Relaxed point defects in Ga4Sb3As (P-43m)

Each is one defect in a periodic cell, named by the atoms that it adds and removes. Nearby atoms may have rearranged, and its site needn't be the most stable one. Unless it was free, the lattice is the bulk crystal's, which may come from another functional.

One interstitial Cd atom (As12CdGa48Sb36, charge +2), relaxed in r2SCAN+rVV10:
97
Lattice="5.9928 11.9857 5.9928 5.9928 5.9928 -11.9857 -5.9928 11.9857 -5.9928" pbc="T T T"
Ga 1.355 19.347 -16.62
Sb 2.996 11.981 -14.979
Sb -0.002 14.981 -14.974
Cd 2.991 20.966 -14.975
Ga 4.53 13.447 -13.445
Ga 1.411 16.525 -13.395
As -0.002 11.989 -11.985
Sb 2.995 14.978 -11.98
As -0.014 17.97 -11.972
As 6.056 17.915 -11.92
Sb 3.011 20.977 -11.925
Ga 4.524 10.585 -10.579
Ga 1.431 13.435 -10.551
Ga -1.458 16.53 -10.535
Ga 4.532 16.517 -10.522
Ga 1.415 19.401 -10.531
Ga 4.588 22.57 -10.518
Sb -0.002 8.989 -8.989
Sb 5.928 8.993 -8.993
Sb 2.987 11.991 -8.994
Sb 8.985 12.05 -8.989
Sb 0.001 14.981 -8.991
Sb 5.998 14.977 -8.975
Sb 3.004 17.985 -8.988
Sb 8.989 17.965 -8.987
Sb 0.008 20.978 -8.987
Sb 5.996 20.972 -8.976
Sb 2.998 23.971 -8.979
Ga 1.45 10.536 -7.452
Ga -1.42 13.406 -7.457
Ga 4.524 13.446 -7.453
Ga 1.46 16.524 -7.46
Ga 4.524 7.412 -7.411
Ga 7.356 10.63 -7.361
Ga 7.429 16.547 -7.432
Ga 4.548 19.429 -7.432
Ga 1.445 22.534 -7.431
Ga 7.432 22.543 -7.433
Ga 4.547 25.423 -7.431
Sb -3.004 14.986 -6.05
Sb 2.996 2.998 -5.994
As -0.001 5.996 -5.991
Sb -2.99 8.989 -5.995
Sb 2.992 8.989 -5.989
As 0.015 11.977 -6.007
Sb 2.999 14.988 -5.987
Sb 8.978 14.978 -5.994
As 11.925 17.92 -6.05
As 0.057 18.026 -6.045
As 5.99 17.978 -5.989
Sb 3.007 20.983 -5.993
Sb 8.981 20.974 -5.99
As 5.935 12.036 -5.932
Ga 1.433 7.443 -4.559
Ga -1.407 10.53 -4.585
Ga 1.46 13.407 -4.581
Ga -1.369 16.616 -4.62
Ga 7.425 19.43 -4.551
Ga 4.556 22.538 -4.551
Ga 4.524 10.53 -4.528
Ga 7.447 13.452 -4.523
Ga 4.554 16.541 -4.547
Ga 10.516 16.521 -4.53
Ga 1.47 19.444 -4.54
Sb 2.99 5.997 -3.004
Sb 0.002 8.983 -2.994
Sb -2.995 11.923 -2.997
Sb 2.996 11.992 -2.985
Sb 0.066 14.981 -2.982
Sb 5.992 14.99 -2.985
Sb 3.006 17.979 -2.993
Sb 8.976 17.981 -2.996
Sb -0.003 20.969 -3.007
Sb 2.995 23.974 -3.006
Ga 1.406 4.591 -1.468
Ga 4.535 7.451 -1.469
Ga 1.461 10.524 -1.459
Ga 1.459 22.514 -1.469
Ga -1.353 13.348 -1.362
Ga 4.554 13.437 -1.443
Ga 7.432 16.545 -1.435
Ga 1.47 16.576 -1.406
Ga -1.414 19.447 -1.413
Ga 4.555 19.43 -1.445
As -0.016 6.011 -0.015
Sb 3.012 8.986 0.004
As 5.996 11.985 -0.002
Sb 3.011 14.982 0.007
As 0.019 17.998 0.019
Ga 1.41 7.464 1.407
Ga 4.554 10.555 1.437
Ga 7.436 13.437 1.432
Ga 4.554 16.551 1.444
Ga 1.464 13.456 1.463
Ga 1.46 19.445 1.459
Sb 5.995 14.979 2.991
Ga 4.526 13.454 4.527

One interstitial Cd atom (As12CdGa48Sb36), relaxed in r2SCAN+rVV10:
97
Lattice="5.9928 11.9857 5.9928 5.9928 5.9928 -11.9857 -5.9928 11.9857 -5.9928" pbc="T T T"
Sb 0.008 14.994 -14.974
Sb 2.994 23.952 -14.982
Ga 1.439 16.559 -13.417
Sb 3.017 8.992 -11.984
As 0.025 12.001 -11.989
Sb -2.985 14.992 -11.987
Sb 3.007 14.999 -11.98
As 0.003 18 -11.982
Sb 3.017 20.995 -11.996
As 6.102 17.853 -11.874
Ga 1.452 13.45 -10.551
Ga 1.454 19.451 -10.558
Ga 4.554 10.571 -10.544
Ga 4.578 16.493 -10.497
Ga -1.439 16.552 -10.546
Ga 4.563 22.553 -10.535
Sb 3.006 6 -8.988
Sb 0.002 9 -8.981
Sb 6.009 9.004 -8.996
Sb -2.994 11.992 -8.981
Sb 2.998 12.003 -8.978
Sb 0.008 14.991 -8.995
Sb 3.046 18.005 -9.028
Sb 6.009 20.98 -8.989
Sb 2.998 23.987 -8.983
Sb 6 14.94 -8.942
Ga 1.507 16.557 -7.516
Ga 4.554 7.462 -7.441
Ga 1.44 10.561 -7.433
Ga -1.447 13.455 -7.432
Ga 4.498 13.465 -7.388
Ga 7.43 16.54 -7.429
Ga 4.566 19.44 -7.437
Ga 1.451 22.548 -7.428
Ga 7.45 22.535 -7.436
Ga 4.561 25.427 -7.439
Ga 7.287 10.712 -7.287
As 0.163 18.088 -6.143
As -0.001 6.007 -5.971
Sb -2.981 9.002 -5.989
Sb 2.992 9 -5.986
As 0.004 12.008 -5.99
Sb 8.947 14.938 -5.996
Sb -3.003 14.998 -5.977
Sb 2.972 15.027 -5.975
As 6.006 17.994 -5.983
Sb 3.048 21.022 -5.999
As 5.844 12.094 -5.828
Ga -4.698 13.295 -4.702
Ga -1.294 16.705 -4.696
Ga -1.428 10.568 -4.552
Ga 10.484 16.478 -4.555
Ga 1.511 19.462 -4.593
Ga 1.437 7.458 -4.545
Ga 4.471 10.565 -4.484
Ga 1.431 13.458 -4.539
Ga 7.396 13.47 -4.485
Ga 4.561 16.556 -4.544
Ga 7.447 19.448 -4.542
Ga 4.578 22.57 -4.545
Sb 0.006 2.998 -2.981
Sb -2.992 6.003 -2.993
Sb 3.005 6.009 -2.997
Sb 0.007 9.005 -2.987
Sb 6.011 9.033 -3.021
Sb -2.995 11.998 -2.994
Cd -2.997 14.992 -2.997
Sb -0.01 15.001 -2.976
Sb 3.004 17.993 -2.997
Sb -0.001 20.929 -3.04
Sb 2.957 12.012 -2.944
Sb 5.988 15.028 -2.947
Ga -1.45 7.46 -1.451
Ga 4.596 7.471 -1.499
Ga 1.442 22.468 -1.504
Ga 1.441 4.577 -1.441
Ga 1.487 10.501 -1.413
Ga 4.552 13.446 -1.428
Ga 1.452 16.56 -1.432
Ga 7.443 16.576 -1.418
Ga -1.447 19.416 -1.449
Ga 4.553 19.433 -1.438
Ga -1.3 13.3 -1.301
As -0.004 6.011 -0.004
Sb 3.043 8.948 0.006
As 6.004 11.999 0.012
Sb 2.999 14.988 0.014
As 0.012 17.995 0.011
Ga 1.447 7.438 1.444
Ga 4.558 10.547 1.437
Ga 7.449 13.453 1.448
Ga 1.455 19.448 1.448
Ga 1.473 13.428 1.469
Ga 4.552 16.543 1.454
Sb 2.999 11.966 2.998
Ga 4.531 13.419 4.525
As 5.886 11.829 5.883

One interstitial Cd atom (As12CdGa48Sb36, charge +1, atomic moments summing to 0.6 μB), relaxed in r2SCAN+rVV10:
97
Lattice="5.9928 11.9857 5.9928 5.9928 5.9928 -11.9857 -5.9928 11.9857 -5.9928" pbc="T T T"
Sb 0 14.975 -14.974
Cd 2.994 20.965 -14.977
Ga 1.423 16.528 -13.407
As 0.006 11.985 -11.986
Sb -2.994 14.978 -11.985
Sb 2.999 14.977 -11.981
As -0.01 17.972 -11.978
As 6.076 17.88 -11.899
Sb 3.01 20.974 -11.95
Ga 4.532 10.57 -10.565
Ga 1.437 13.432 -10.552
Ga -1.452 16.532 -10.54
Ga 4.55 16.499 -10.512
Ga 1.425 19.412 -10.539
Ga 4.574 22.555 -10.523
Sb 0.002 8.985 -8.988
Sb 5.96 8.99 -8.995
Sb 2.988 11.988 -8.987
Sb 8.986 12.01 -8.989
Sb 0.001 14.976 -8.995
Sb 5.996 14.956 -8.961
Sb 3.018 17.982 -9.005
Sb 8.989 17.957 -8.987
Sb 6.002 20.969 -8.981
Sb 2.996 23.972 -8.981
Ga 1.475 16.531 -7.483
Ga 4.534 7.426 -7.424
Ga 1.444 10.538 -7.445
Ga -1.433 13.419 -7.449
Ga 4.512 13.446 -7.427
Ga 7.43 16.538 -7.431
Ga 4.554 19.425 -7.437
Ga 1.446 22.533 -7.432
Ga 7.439 22.534 -7.434
Ga 4.549 25.416 -7.432
Ga 7.331 10.656 -7.33
As 0.101 18.048 -6.088
As -0.001 5.992 -5.987
Sb -2.987 8.983 -5.994
Sb 2.989 8.985 -5.989
As 0.007 11.979 -6.001
Sb -3.003 14.984 -6.022
Sb 2.987 14.998 -5.985
Sb 8.967 14.958 -5.992
As 5.993 17.976 -5.989
Sb 3.022 20.991 -5.998
Sb 8.991 20.966 -5.992
As 5.895 12.056 -5.889
Ga -4.666 13.324 -4.665
Ga -1.339 16.646 -4.65
Ga 1.433 7.44 -4.555
Ga -1.421 10.535 -4.57
Ga 1.449 13.418 -4.569
Ga 1.483 19.447 -4.563
Ga 7.432 19.426 -4.551
Ga 4.503 10.538 -4.515
Ga 7.424 13.455 -4.509
Ga 4.554 16.54 -4.547
Ga 10.505 16.498 -4.538
Ga 4.563 22.541 -4.549
Sb 2.996 5.996 -3.003
Sb 0.002 8.983 -2.992
Sb 6 9.003 -3.004
Sb -2.998 11.945 -2.997
Sb 2.978 11.989 -2.972
Sb 0.036 14.979 -2.982
Sb 5.986 14.997 -2.97
Sb 3.003 17.979 -2.997
Sb 8.983 17.975 -2.994
Sb -0.001 20.95 -3.018
Sb 2.997 23.969 -3.001
Ga 1.421 4.576 -1.46
Ga -1.458 7.446 -1.456
Ga 4.557 7.454 -1.48
Ga 1.454 22.49 -1.482
Ga 1.469 10.507 -1.441
Ga 4.548 13.433 -1.438
Ga 7.436 16.547 -1.431
Ga 1.462 16.561 -1.42
Ga -1.427 19.431 -1.427
Ga 4.555 19.423 -1.446
Ga -1.332 13.318 -1.335
As -0.012 6.001 -0.011
Sb 3.023 8.965 0.005
As 5.996 11.983 0.001
Sb 3.004 14.978 0.011
As 0.015 17.988 0.015
Ga 1.423 7.447 1.422
Ga 4.555 10.546 1.438
Ga 7.437 13.433 1.436
Ga 4.553 16.541 1.447
Ga 1.466 13.436 1.466
Ga 1.456 19.438 1.454
Sb 5.995 14.972 2.997
Sb 2.997 17.972 2.998
Ga 4.527 13.431 4.526
As 5.91 11.877 5.911
